Relaxed structures: V3Ni on amorphous Al2O3

The learned potential PET-MAD made the oxide and the electrode by melting and quenching. DFT then relaxed the atoms toward forces of 0.1 eV/Å.

A periodic stack of oxide and electrode (Al58Ni23O87V70), relaxed in r2SCAN:
238
Lattice="10.5 0 0 0 10.5 0 0 0 27.5702" pbc="T T T"
Al 1.993 6.368 0.016
Al 2.688 9.408 0.02
O 8.457 2.545 0.362
O 0.37 6.902 0.351
O 8.316 8.479 0.446
Al 1.124 3.174 0.482
O 8.607 5.977 0.52
O 5.922 6.817 0.493
Al 7.968 10.276 0.622
O 3.951 10.376 0.559
O 2.924 2.735 0.75
Al 4.226 1.502 0.942
O 10.293 4.197 1.122
Al 4.655 5.835 1.233
O 1.369 9.55 1.166
O 0.593 1.64 1.444
Al 6.923 7.911 1.383
O 3.034 6.442 1.562
Al 10.015 5.837 1.716
O 6.464 9.532 1.684
Al 8.567 2.434 2.128
O 8.063 0.739 2.155
O 5.3 1.566 2.356
O 7.281 3.546 2.707
O 5.27 5.099 2.678
O 0.672 6.439 2.946
O 6.836 7.123 2.945
Al 1.593 9.617 2.888
Al 6.436 0.21 3.003
Al 0.589 1.455 3.211
Al 7.187 5.304 3.198
Al 2.37 6.631 3.186
O 8.931 5.706 3.253
O 2.289 0.665 3.411
O 9.757 2.642 3.413
O 10.469 10.211 3.488
Al 5.915 2.719 3.566
O 2.341 8.294 3.846
O 2.865 5.296 4.22
O 5.676 9.562 4.319
O 6.782 1.406 4.423
Al 4.688 5.111 4.376
Al 10.116 6.371 4.392
Al 6.212 7.863 4.411
O 4.709 3.36 4.687
O 6.671 4.967 4.878
O 4.808 6.854 4.929
O 1.026 2.158 4.997
Al 10.135 3.237 5.042
Al 10.149 9.677 5.133
Al 2.266 0.937 5.185
O 0.011 7.903 5.229
O 0.257 4.924 5.27
O 7.422 7.66 5.586
Al 1.86 8.352 5.706
O 3.911 1.112 5.76
Al 2.003 5.06 5.841
O 1.326 10.037 5.769
O 8.642 2.924 5.926
Al 5.011 10.208 5.899
O 8.848 10.455 5.987
Al 7.545 1.343 6.055
Al 7.391 4.166 6.273
O 2.415 6.761 6.3
O 3.776 8.989 6.439
Al 4.398 2.744 6.456
Al 4.12 7.262 6.547
O 3.027 3.884 6.627
O 6.252 2.888 6.761
O 6.413 0.149 6.895
Al 7.124 6.943 7.107
O 7.757 5.349 7.487
O 5.392 6.749 7.6
Al 8.73 9.809 7.719
Ni 1.673 3.676 8.097
O 8.063 8.086 8.076
V 2.982 9.794 8.639
Ni 0.375 9.946 8.747
Ni 4.235 1.246 8.815
V 6.258 2.707 8.761
V 6.687 0.525 8.939
V 9.646 1.807 8.922
Ni 9.88 4.267 8.876
Ni 1.663 7.806 8.96
Ni 1.788 1.384 9.132
V 4.644 6.04 9.345
V 9.705 7.729 9.266
V 1.597 5.513 9.636
V 3.561 3.311 9.659
V 7.642 5.366 9.684
V 7.106 8.57 9.791
V 9.04 10.291 10.304
V 4.763 9.686 10.442
V 0.898 3.447 10.514
V 8.308 2.622 10.603
V 5.742 4.221 10.696
V 1.668 9.537 10.704
Ni 5.553 1.623 10.817
V 3.137 1.117 11.05
V 9.687 5.354 10.957
V 3.017 7.384 10.959
Ni 0.412 7.476 11.1
V 0.298 1.309 11.263
V 5.652 6.849 11.352
V 3.441 5.059 11.497
V 8.231 7.773 11.514
V 7.058 10.456 11.778
V 7.733 5.069 12.194
Ni 4.243 2.936 12.331
V 10.092 9.6 12.388
V 1.279 5.496 12.498
V 3.772 9.105 12.54
V 6.719 2.563 12.583
V 1.915 2.85 12.731
V 9.835 3.343 12.814
Ni 6.089 8.659 12.76
Ni 1.925 0.172 13.008
Ni 1.619 8.159 13.023
V 8.762 1.114 13.126
Ni 5.479 4.898 13.146
V 9.655 7.144 13.203
V 4.717 0.594 13.306
V 3.875 6.894 13.536
V 6.929 6.65 14.056
V 0.346 1.398 14.327
V 3.318 4.63 14.28
V 8.057 9.135 14.268
Ni 9.534 5.146 14.39
V 7.442 3.878 14.495
V 5.062 2.869 14.6
V 0.114 9.212 14.732
V 6.799 0.993 14.781
V 1.267 6.619 14.821
V 1.03 3.866 14.887
V 2.723 1.743 14.989
V 5.243 8.622 14.979
V 2.788 9.561 15.082
Ni 8.989 0.496 15.697
V 9.274 7.169 15.675
V 9.258 2.875 15.847
V 5.279 5.401 15.867
Ni 3.369 7.174 15.886
V 4.761 0.695 16.127
Ni 8.106 5.138 16.333
Ni 6.988 7.312 16.491
V 0.964 0.054 16.568
V 6.689 9.561 16.639
V 2.578 5.18 16.711
V 6.34 3.235 16.811
V 3.612 3.057 16.86
V 0.01 5.224 16.948
V 0.984 7.904 16.934
V 0.829 2.677 17.033
V 9.053 9.206 17.238
V 3.441 8.98 17.428
V 7.448 1.312 17.505
V 2.85 0.792 17.714
Ni 4.629 6.83 17.871
Ni 9.766 1.099 18
Ni 6.647 5.506 18.028
V 9.19 6.961 18.213
V 8.587 3.725 18.317
Ni 5.285 10.083 18.418
V 4.571 4.563 18.542
V 2.19 6.544 18.471
V 5.196 1.807 18.662
V 0.091 9.145 18.788
Al 6.463 7.912 18.909
Ni 7.833 10.119 19.045
O 8.471 3.997 20.107
O 1.93 6.135 20.323
O 9.667 7.72 20.27
O 5.627 2.011 20.463
O 4.395 4.36 20.495
O 6.668 7.763 20.741
Al 0.517 6.882 21.058
O 7.898 10.1 21.14
Al 3.314 5.498 21.247
Al 6.484 0.64 21.291
Al 8.289 8.394 21.284
Al 9.056 4.341 21.632
Al 5.336 3.28 21.739
Al 5.304 8.221 21.816
O 10.384 5.425 21.959
O 3.854 7.104 21.964
O 5.06 10.032 22.008
O 1.095 7.881 22.389
O 6.752 1.815 22.588
O 4.132 2.341 22.716
O 2.523 4.66 22.65
O 5.695 4.639 22.818
O 8.781 7.805 22.926
Al 4.135 0.586 23.125
O 8.756 3.693 23.132
Al 2.572 7.278 23.348
O 6.119 7.677 23.284
Al 0.899 4.966 23.388
Al 2.664 2.915 23.602
O 2.429 0.93 23.661
Al 7.818 2.427 23.802
Al 5.507 6.048 23.774
Al 10.344 7.804 23.887
O 0.959 3.324 24.018
O 1.094 6.467 24.299
O 2.909 8.816 24.267
Al 7.602 7.758 24.381
O 0.081 9.554 24.415
O 3.91 6.482 24.484
Al 1.75 10.133 24.631
O 4.98 0.572 24.716
O 9.163 1.536 24.678
O 7.637 9.556 24.849
Al 5.017 2.247 25.236
O 6.71 2.639 25.165
O 3.546 3.197 25.17
O 6.679 6.26 25.161
Al 10.294 2.843 25.276
Al 9.187 10.354 25.269
O 9.191 7.493 25.389
Al 3.927 7.919 25.484
Al 6.146 10.093 25.686
O 9.535 4.247 25.864
O 5.343 8.646 26.016
O 1.794 10.324 26.369
O 0.709 2.161 26.616
Al 6.204 5.666 26.725
Al 3.467 3.726 26.898
O 2.838 7.766 26.87
O 6.91 0.579 26.956
Al 6.921 2.454 26.985
O 9.51 10.449 27.035
O 5.041 2.368 27.075
O 1.947 4.669 27.146
Al 9.336 7.321 27.13
O 7.018 4.245 27.179
O 4.527 5.098 27.183
Al 8.825 4.277 27.422
Al 0.592 0.558 27.566

A periodic stack of oxide and electrode (Al58Ni23O87V70), relaxed in r2SCAN:
238
Lattice="10.5 0 0 0 10.5 0 0 0 27.045" pbc="T T T"
O 7.318 2.423 0.233
O 2.622 1.601 0.35
O 2.383 9.707 0.387
O 7.009 7.5 0.454
Al 2.313 7.872 0.607
Al 8.462 1.132 0.708
Al 0.54 9.913 0.797
O 4.247 7.901 0.866
O 5.287 3.555 1.116
Al 7.089 4.108 1.138
O 0.447 3.083 1.214
Al 1.557 4.566 1.296
O 2.347 6.307 1.458
O 0.681 8.229 1.544
Al 2.788 0.549 1.805
O 0.022 5.311 2.017
Al 7.309 7.205 2.233
O 1.075 0.373 2.29
O 8.839 0.684 2.299
O 6.747 5.559 2.265
Al 9.849 3.707 2.433
O 8.113 3.621 2.477
Al 4.287 3.343 2.581
O 2.789 4.255 2.631
Al 0.098 6.966 2.633
Al 4.569 8.271 2.563
O 3.822 1.672 2.928
O 6.282 8.46 3.01
O 3.746 9.76 2.959
Al 2.761 5.95 3.123
O 8.88 7.3 3.074
Al 10.214 0.883 3.346
O 4.187 6.835 3.596
O 10.22 2.67 3.822
Al 7.151 4.562 3.876
O 1.339 6.604 3.939
O 5.27 3.946 3.957
Al 4.233 0.496 4.199
O 6.045 0.419 4.631
O 9.026 5.079 4.636
Al 6.502 9.197 4.666
O 10.135 10.428 4.745
O 6.823 6.191 4.811
Al 8.565 6.841 4.898
O 7.566 3.096 5.032
Al 5.154 6.664 5.144
Al 9.323 3.41 5.172
O 2.674 3.346 5.273
O 7.955 8.628 5.365
Al 4.296 3.823 5.496
O 5.138 8.409 5.538
Al 6.631 1.79 5.693
Al 1.154 6.788 5.714
O 10.067 7.549 5.704
O 3.567 0.197 5.816
Al 9.566 9.287 5.844
O 5.041 2.367 6.211
O 4.397 5.468 6.174
O 2.433 7.916 6.156
O 0.981 5.123 6.43
O 10.227 2.633 6.51
Al 1.473 3.311 6.511
Al 3.733 9.078 6.616
O 7.605 1.501 7.149
Al 3.95 1.341 7.289
O 9.668 10.147 7.4
Al 9.431 1.433 7.713
O 2.342 2.192 7.655
Ni 2.616 7.42 8.037
V 4.076 5.574 8.21
Ni 5.563 8.154 8.173
V 1.117 5.372 8.291
Ni 7.955 7.487 8.335
V 7.451 3.175 8.517
Ni 5.187 3.73 8.82
V 6.671 0.946 8.956
Ni 10.269 7.015 8.995
V 6.585 5.761 9.138
V 9.419 9.625 9.247
V 2.185 1.05 9.281
V 2.515 3.771 9.278
V 2.034 9.202 9.389
V 4.427 10.054 9.397
V 9.053 4.453 9.605
Ni 0.267 2.741 9.796
Ni 4.43 1.954 10.002
V 4.508 7.414 10.029
V 6.998 9.06 9.978
V 2.357 6.371 10.322
V 8.598 1.328 10.373
V 8.521 6.979 10.554
V 6.826 3.587 10.761
Ni 0.322 8.312 10.841
V 4.308 4.805 10.932
V 0.233 5.242 10.908
V 0.635 0.293 11.042
Ni 6.136 0.721 11.338
Ni 6.285 6.443 11.317
Ni 2.176 2.342 11.44
Ni 2.684 8.594 11.577
V 3.411 0.286 11.658
V 8.667 9.507 11.802
V 5.341 9.063 12.019
V 10.241 2.824 12.079
Ni 8.592 4.74 12.104
V 4.739 2.706 12.28
V 2.226 4.44 12.471
V 3.988 6.683 12.545
Ni 1.366 6.761 12.525
V 7.48 2.167 12.65
Ni 9.572 7.178 12.595
V 6.251 4.809 13.024
V 6.98 7.856 13.126
V 0.785 9.038 13.097
Ni 9.658 0.786 13.151
V 1.869 0.599 13.627
V 4.873 0.699 13.828
V 0.15 4.967 13.767
V 7.126 10.355 13.877
V 3.641 9.012 13.971
V 8.168 6.148 14.094
V 3.09 2.457 14.187
V 4.111 4.65 14.235
Ni 0.459 2.559 14.357
V 8.446 3.752 14.473
V 9.075 9 14.451
V 6.022 2.831 14.631
V 2.476 6.718 14.613
V 5.204 6.973 14.795
Ni 0.007 7.156 14.858
V 8.455 1.549 15.291
Ni 1.807 4.34 15.413
V 0 0.237 15.532
V 1.654 9.059 15.467
Ni 5.64 9.224 15.593
V 6.37 5.104 15.825
V 7.717 7.596 16.002
Ni 6.099 1.018 16.122
V 3.608 0.321 16.201
V 1.749 1.764 16.446
V 9.512 5.458 16.351
V 10.025 2.993 16.616
V 4.223 3.203 16.628
V 3.798 5.682 16.728
V 3.581 8.217 16.68
V 7.939 10.02 16.652
V 1.38 6.726 16.937
V 10.05 8.454 17.024
V 7.298 3.462 17.064
V 5.717 7.191 17.492
V 1.393 4.221 17.631
V 1.635 9.597 17.841
V 10.113 0.89 17.936
V 5.278 1.785 18.1
Ni 7.561 5.845 18.079
V 5.346 9.717 18.12
V 7.734 1.355 18.153
Ni 7.767 8.384 18.279
V 5.332 4.623 18.389
V 9.808 6.606 18.523
V 9.53 4.326 18.739
Al 2.628 1.337 18.839
O 2.142 10.218 19.634
O 4.663 1.739 19.963
O 7.663 0.884 20.105
O 7.83 8.478 20.155
O 5.261 9.653 20.207
O 10.132 0.78 20.263
O 2.23 2.365 20.28
O 4.901 4.35 20.305
Al 8.991 2.196 20.473
O 10.093 3.659 20.547
Al 8.814 9.877 20.474
Al 5.948 0.726 20.663
Al 3.809 3.055 20.849
Al 7.656 6.83 20.755
Al 0.928 10.207 20.868
O 5.775 6.961 21.039
O 10.34 8.847 21.114
Al 1.18 3.416 21.221
O 7.439 5.059 21.508
Al 5.701 5.293 21.512
Al 5.001 8.469 21.48
O 2.539 4.483 21.565
O 8.526 2.466 22.218
O 8.503 10.078 22.236
O 6.203 1.223 22.302
O 8.263 7.323 22.457
O 3.487 8.625 22.469
O 4.148 2.817 22.64
O 1.362 10.491 22.593
Al 8.423 4.192 22.67
Al 9.494 8.608 22.744
O 0.945 2.734 22.883
Al 3.453 4.389 23.047
O 5.853 8.808 23.038
Al 7.933 0.989 23.149
O 5.005 5.256 23.165
Al 1.994 8.987 23.34
O 9.848 4.829 23.509
Al 0.707 1.198 23.738
Al 5.293 1.861 23.74
Al 7.205 7.941 23.75
O 0.512 8.072 23.678
Al 0.754 4.004 24.104
Al 4.435 9.338 24.057
O 9.56 0.793 24.225
O 7.539 4.268 24.235
O 2.319 4.851 24.288
O 4.254 0.592 24.368
O 8.533 8.816 24.515
O 6.834 1.045 24.597
Al 5.903 4.967 24.752
O 2.803 9.275 24.863
O 6.777 6.687 24.974
O 1.655 1.389 25.188
O 5.266 3.252 25.159
Al 9.011 4.557 25.297
Al 0.332 7.574 25.399
O 5.47 8.918 25.55
O 10.409 3.455 25.565
Al 9.253 10.159 25.591
O 9.577 6.351 25.706
Al 3.061 0.436 25.942
Al 2.849 5.494 25.9
O 4.6 5.928 25.894
Al 6.287 10.475 25.908
O 1.885 7.003 26.081
Al 7.968 6.653 26.315
O 10.459 9.042 26.274
Al 5.359 7.463 26.58
Al 1.032 2.343 26.722
O 7.824 4.929 26.74
O 7.838 10.297 26.716
O 5.008 0.807 26.796
Al 5.561 2.471 26.771
O 2.192 4.171 26.775
O 10.137 0.876 26.969

A periodic stack of oxide and electrode (Al58Ni23O87V70), relaxed in r2SCAN:
238
Lattice="10.5 0 0 0 10.5 0 0 0 27.8763" pbc="T T T"
O 3.408 1.717 0.033
O 8.478 8.586 0.129
O 0.527 0.051 0.426
O 6.214 0.232 0.42
O 8.495 1.874 0.46
O 5.932 7.58 0.524
Al 6.733 6.034 0.779
Al 9.631 7.402 0.82
Al 6.814 9.066 0.761
Al 10.006 1.292 1.126
Al 1.694 9.387 1.265
Al 2.638 1.771 1.631
O 5.297 5.216 1.59
Al 3.717 6.175 1.578
O 8.3 6.525 1.665
Al 7.328 1.072 1.812
O 0.626 7.957 1.752
O 0.868 2.131 2.068
O 2.577 0.099 2.339
O 6.36 2.394 2.348
O 3.583 3.034 2.336
O 7.124 9.766 2.416
O 2.352 5.357 2.495
O 3.405 7.684 2.488
O 9.112 0.984 2.651
Al 5.325 3.721 2.689
Al 1.342 6.762 3.017
Al 8.491 6.157 3.357
O 10.291 5.865 3.485
Al 10.423 1.626 3.613
Al 2.772 3.97 3.67
O 7.394 4.846 3.759
Al 7.012 9.088 4.019
Al 2.556 0.391 4.142
O 4.442 4.492 4.111
O 8.242 7.748 4.167
Al 3.746 8.024 4.253
O 5.61 8.081 4.407
O 0.794 0.303 4.459
O 1.855 7.62 4.473
O 2.815 2.103 4.622
O 10.068 3.007 4.602
Al 10.447 4.744 4.907
O 3.571 9.734 4.942
O 1.712 4.642 5.001
O 7.093 10.351 5.316
O 5.528 2.432 5.542
Al 7.456 4.593 5.494
Al 4.502 5.142 5.724
O 8.992 5.627 5.692
O 3.964 6.831 5.744
Al 8.774 7.418 5.841
Al 3.899 2.337 6.041
O 10.156 8.444 6.017
Al 6.886 1.549 6.079
Al 5.683 7.408 6.124
Al 1.328 7.745 6.148
Al 0.285 10.126 6.088
O 7.959 3.002 6.157
O 6.145 5.583 6.179
Al 9.658 2.549 6.354
O 9.776 0.883 6.598
O 3.531 4.007 6.698
O 7.366 7.97 6.702
O 1.81 9.375 6.704
O 0.17 3.839 6.94
Al 1.802 4.655 6.905
Al 3.546 9.818 6.939
O 5.134 8.937 7.036
Al 6.795 9.623 7.03
O 1.169 6.322 7.097
O 3.695 1.066 7.216
O 6.919 0.732 7.647
Ni 2.997 4.081 8.949
V 0.042 4.078 8.974
V 0.366 6.098 9.078
Ni 4.603 8.503 9.18
V 3.74 1.334 9.255
Ni 7.426 0.771 9.479
Ni 0.399 8.643 9.54
Ni 2.53 9.878 9.505
Ni 0.509 0.548 9.779
Ni 8.81 7.533 9.919
V 2.483 7.554 9.915
V 9.256 2.206 10.177
V 1.63 2.561 10.267
V 4.391 6.016 10.415
Ni 6.487 6.888 10.365
V 6.771 3.206 10.507
V 8.427 5.203 10.497
V 9.07 9.862 10.646
V 5.517 1.059 10.814
V 2 5.19 10.756
V 4.217 3.343 10.932
V 6.695 9.133 11.154
V 4.172 9.279 11.204
V 0.024 4.231 11.617
V 0.021 7.112 11.641
V 1.247 9.539 11.626
V 2.976 1.003 11.798
V 10.426 1.52 12.037
V 7.565 0.988 12.17
V 6.379 4.992 12.229
Ni 2.625 7.339 12.186
V 7.956 7.374 12.188
Ni 8.392 3.22 12.284
V 3.706 5.197 12.609
V 2.092 3.112 12.722
V 5.176 7.262 12.864
V 9.228 9.669 12.998
Ni 5.158 0.376 13.062
V 5.085 2.763 13.126
V 9 5.385 13.209
V 1.067 5.633 13.598
V 3.392 9.3 13.585
V 6.597 9.101 13.722
V 1.216 0.427 13.751
V 0.952 8.316 13.855
Ni 9.265 1.465 14.192
V 7.419 3.561 14.398
V 0.087 3.354 14.499
V 3.298 1.462 14.582
V 5.205 5.077 14.576
V 7.174 6.45 14.605
V 9.242 7.527 14.646
Ni 3.066 4.082 14.675
V 7.059 0.857 14.843
V 3.08 6.846 14.78
V 9.878 9.977 15.544
Ni 4.897 10.336 15.469
V 4.989 7.757 15.614
V 2.421 9.575 15.714
V 9.22 5.121 15.77
V 5.276 2.708 15.902
V 0.802 1.385 16.148
V 1.415 5.385 16.077
V 7.14 8.874 16.055
V 8.504 2.514 16.407
V 0.637 7.689 16.375
V 2.534 3.127 16.694
V 6.613 4.735 16.73
V 4.05 5.29 16.87
Ni 3.348 0.948 17.192
V 7.816 6.747 17.239
Ni 8.165 0.324 17.334
V 0.16 3.562 17.331
V 5.893 0.669 17.424
V 2.888 7.712 17.573
V 9.289 8.676 17.795
V 4.47 9.24 17.816
V 1.098 10.008 17.78
Ni 10.14 6.09 17.996
Ni 5.46 7.021 18.006
V 4.502 3.405 18.273
V 8.507 4.292 18.284
Ni 6.866 2.61 18.364
V 2.031 5.118 18.352
Ni 6.923 8.901 18.427
V 9.916 1.345 18.535
V 1.724 2.049 18.952
V 0.696 7.888 19.049
Ni 4.591 1.273 19.252
V 6.369 5.284 19.377
Ni 2.744 10.15 19.358
V 4.103 5.673 19.521
Ni 10.482 4.108 19.577
Al 8.045 9.816 20.316
O 9.373 0.649 20.445
Al 8.034 2.074 20.643
Al 0.54 10.34 20.596
O 0.339 8.548 20.834
O 1.787 2.493 20.971
O 7.021 5.908 21.127
O 3.22 6.643 21.095
O 7.015 0.519 21.164
O 4.21 4.329 21.224
O 4.578 1.56 21.277
O 6.998 3.316 21.438
O 5.486 8.594 21.423
O 3.466 9.929 21.394
O 9.439 3.378 21.473
Al 2.769 1.08 21.632
Al 3.732 8.229 21.617
O 8.256 8.517 21.707
Al 5.386 10.433 21.722
Al 5.308 3.093 21.777
Al 6.777 7.501 21.841
Al 9.812 7.716 21.946
Al 8.12 4.672 22.031
Al 0.585 3.14 22.109
Al 3.036 5.232 22.148
O 1.039 0.367 22.246
O 9.448 6.007 22.196
O 1.347 4.761 22.532
O 2.973 1.458 23.412
Al 0.186 5.778 23.44
O 0.473 7.541 23.366
O 3.354 7.948 23.354
O 5.343 0.017 23.524
O 6.22 7.214 23.536
O 5.317 2.949 23.553
O 0.441 2.531 23.822
O 7.802 4.781 23.764
O 3.752 5.377 23.757
Al 1.38 0.92 23.939
Al 1.829 8.241 24.239
Al 4.498 1.505 24.304
Al 4.573 6.916 24.309
Al 7.092 6.074 24.613
Al 4.743 4.187 24.684
O 1.75 9.89 24.818
O 0.086 5.177 25.089
Al 5.58 9.638 25.084
O 5.557 5.594 25.375
O 3.809 2.939 25.471
Al 0.261 3.301 25.45
O 2.081 7.125 25.64
O 4.563 8.197 25.633
O 7.157 9.372 25.636
O 8.335 6.805 25.669
O 4.751 0.529 25.836
O 1.2 1.531 25.995
O 10.148 9.176 26.025
Al 8.557 8.583 26.175
O 9.233 3.517 26.307
Al 9.149 5.374 26.429
Al 1.002 10.133 26.507
Al 2.583 2.546 26.588
O 1.576 3.997 26.67
Al 1.476 5.807 26.737
Al 3.292 7.838 26.803
O 6.189 2.689 26.935
Al 5.222 1.331 27.328
Al 7.783 3.151 27.303
O 10.368 6.218 27.526
O 2.392 9.177 27.514
O 7.688 4.956 27.572
O 2.984 6.373 27.808

A periodic stack of oxide and electrode (Al58Ni23O87V70), relaxed in r2SCAN:
238
Lattice="10.5 0 0 0 10.5 0 0 0 26.5386" pbc="T T T"
O 5.719 3.349 0.305
Al 7.642 7.119 0.486
O 8.267 0.479 0.614
Al 5.143 5.124 0.639
O 5.876 6.726 0.677
O 3.38 5.109 1.029
O 3.708 8.62 1.044
O 4.675 0.77 1.066
O 8.607 2.86 1.068
Al 2.039 7.769 1.084
O 0.605 6.449 1.198
Al 3.02 10.308 1.232
Al 0.909 2.054 1.411
O 6.899 8.799 1.389
Al 6.983 3.261 1.565
O 1.367 9.381 1.577
Al 5.241 8.16 1.799
O 2.366 1.24 2.047
O 1.415 3.542 2.044
O 8.54 7.072 2.166
Al 8.546 1.186 2.345
O 6.354 4.75 2.252
Al 2.106 5.131 2.404
O 6.793 1.769 2.459
O 10.396 1.27 2.581
O 2.529 6.892 2.606
Al 10.199 6.644 2.746
Al 5.317 0.899 2.786
O 8.929 9.959 2.786
Al 7.957 8.6 2.854
Al 0.202 9.83 2.88
O 5.133 9.629 3.151
Al 2.6 2.579 3.275
O 5.107 7.073 3.368
O 3.225 4.251 3.536
O 0.014 8.116 3.636
O 4.221 1.939 3.731
O 0.607 5.454 3.694
Al 6.342 5.781 3.665
Al 3.401 7.245 4.05
O 8.7 1.723 4.228
O 7.338 8.61 4.535
Al 10.441 1.465 4.575
O 0.625 10.341 4.552
O 1.498 2.354 4.728
O 7.766 6.154 4.705
O 6.089 0.792 4.757
O 2.615 8.608 4.769
Al 5.882 9.517 4.789
O 5.673 4.856 5.041
Al 3.963 4.554 5.073
O 2.986 5.997 5.305
Al 0.661 8.695 5.285
Al 1.181 5.617 5.352
Al 4.678 1.718 5.467
Al 7.502 1.711 5.527
Al 8.242 7.689 5.88
O 3.324 0.71 5.984
O 3.708 3.179 6.131
O 7.923 3.435 6.102
Al 7.194 5.172 6.14
O 0.629 7.061 6.146
O 9.521 8.997 6.143
Al 3.254 9.482 6.139
O 4.977 9.013 6.228
Al 2.171 2.119 6.428
O 0.671 4.312 6.432
O 10.047 1.671 6.514
O 7.691 0.372 6.672
O 5.889 2.093 6.85
Al 9.555 3.57 6.881
O 1.724 9.247 7.048
Al 9.309 10.43 7.216
Ni 9.275 6.06 7.456
V 0.831 7.62 8.047
V 4.649 3.027 8.137
V 6.889 3.504 8.149
V 6.531 0.588 8.217
V 5.11 5.616 8.26
V 5.562 8.789 8.273
V 0.897 4.838 8.409
V 7.376 6.398 8.584
V 10.365 2.042 8.739
V 2.028 10.19 8.674
Ni 2.311 2.078 8.817
Ni 3.076 4.621 9.149
V 2.973 7.143 9.2
Ni 4.443 0.821 9.291
Ni 10.025 9.466 9.34
Ni 8.433 0.951 9.561
V 8.977 4.316 9.6
Ni 9.707 6.929 9.619
V 7.866 8.765 9.711
V 5.84 4.771 10.22
V 6.582 2.372 10.265
V 3.995 9.409 10.377
V 0.36 0.733 10.549
V 1.082 3.325 10.535
V 5.635 7.445 10.476
V 1.481 8.63 10.525
V 3.886 2.792 10.57
V 1.246 6.053 10.562
V 6.372 10.122 10.877
Ni 2.501 0.845 11.036
Ni 7.757 6.346 11.066
V 9.325 2.634 11.5
V 3.432 5.05 11.478
V 3.476 7.4 11.694
V 9.641 7.954 11.728
V 8.71 10.484 11.843
Ni 4.75 0.929 11.886
V 9.813 5.322 12.013
V 7.481 4.173 12.124
Ni 0.573 9.604 12.507
Ni 6.886 1.767 12.551
V 7.454 8.336 12.582
V 5.136 3.521 12.728
V 1.257 4.273 12.657
V 5.615 6.137 12.77
V 1.462 7.099 12.91
V 5.142 8.926 12.889
V 2.936 9.837 12.882
V 0.56 1.491 13.032
V 2.964 2.422 12.969
V 7.96 6.141 13.843
Ni 3.131 5.137 13.996
V 8.574 1.723 14.138
V 5.019 1.075 14.248
V 9.545 3.699 14.208
Ni 3.7 7.456 14.195
V 7.045 10.267 14.182
V 9.451 9.835 14.262
V 10.027 7.474 14.362
V 6.798 3.784 14.653
Ni 1.339 9.455 14.706
V 0.492 5.432 14.801
Ni 6.019 7.884 14.824
Ni 1.594 3.283 14.861
V 2.609 1.044 14.963
V 5.229 5.661 15.336
V 4.104 3.267 15.35
Ni 3.936 9.499 15.373
V 0.193 1.377 15.648
V 1.905 7.354 15.778
V 8.154 8.16 15.801
V 8.214 5.302 16.046
V 6.505 1.849 16.245
V 8.48 0.234 16.469
V 2.554 5.062 16.509
V 6.003 9.662 16.542
V 8.622 2.804 16.591
Ni 0.17 3.919 16.666
V 10.323 8.926 16.678
V 4.148 7.548 16.941
V 2.143 10.166 16.925
V 4.318 1.262 16.99
V 5.555 4.206 17.021
V 10.28 6.361 17.143
Ni 6.534 6.923 17.073
V 2.111 2.427 17.16
Ni 10.401 0.587 17.87
Ni 1.888 7.997 18.021
Ni 8.003 9.1 18.183
V 6.772 0.788 18.358
V 4.011 9.812 18.413
V 5.794 8.341 18.772
O 9.648 6.116 19.029
Al 9.928 7.873 19.289
O 0.166 0.681 19.754
O 7.808 1.664 19.95
Al 1.392 9.985 20.007
O 3.119 0.032 20.054
O 1.033 8.202 20.115
Al 3.888 1.764 20.186
O 8.668 8.676 20.215
O 5.216 3.07 20.421
Al 9.482 4.95 20.351
Al 9.497 1.676 20.502
O 10.271 3.301 20.541
O 5.945 7.988 20.654
O 2.818 3.169 20.818
O 7.773 4.355 20.765
Al 6.888 2.865 20.856
O 0.976 5.615 20.927
Al 1.314 3.906 21.241
O 3.482 5.9 21.232
Al 2.089 7.077 21.171
Al 4.279 4.32 21.354
O 3.445 8.298 21.436
Al 7.451 8.544 21.432
Al 4.785 7.109 21.747
O 1.475 10.265 21.831
O 5.732 5.475 21.872
O 9.263 5.749 21.923
O 4.203 1.02 21.988
Al 3.262 9.981 21.954
O 9.372 0.999 22.223
Al 7.514 5.595 22.202
O 6.735 2.101 22.523
O 7.56 7.339 22.701
O 7.073 9.72 22.738
Al 0.257 5.896 22.798
O 1.376 7.289 22.893
Al 0.384 0.438 22.969
O 0.945 4.206 22.961
Al 7.792 0.785 23.108
Al 5.021 2.086 23.134
O 4.477 3.757 23.087
O 5.176 7.176 23.591
O 3.235 9.434 23.733
Al 5.326 5.295 23.822
O 1.088 1.769 23.946
O 7.146 4.982 23.938
Al 6.658 8.233 24.038
Al 1.753 8.429 24.212
O 9.977 5.967 24.404
O 0.608 9.835 24.373
Al 0.556 3.408 24.468
O 4.872 1.346 24.735
O 8.101 0.757 24.818
O 9.323 3.296 24.939
Al 8.588 4.941 24.938
Al 4.254 10.16 24.965
O 5.816 9.453 25.224
Al 1.345 0.688 25.34
O 4.481 5.104 25.372
O 7.847 8.199 25.525
O 1.248 4.621 25.63
O 1.597 7.521 25.758
Al 2.948 4.411 26.009
Al 0.3 6.156 25.991
O 2.799 10.496 25.988
Al 8.911 1.833 26.113
O 2.981 2.692 26.078
Al 7.396 9.869 26.119
O 0.252 1.547 26.4
Al 4.568 2.071 26.376
O 8.639 5.743 26.471
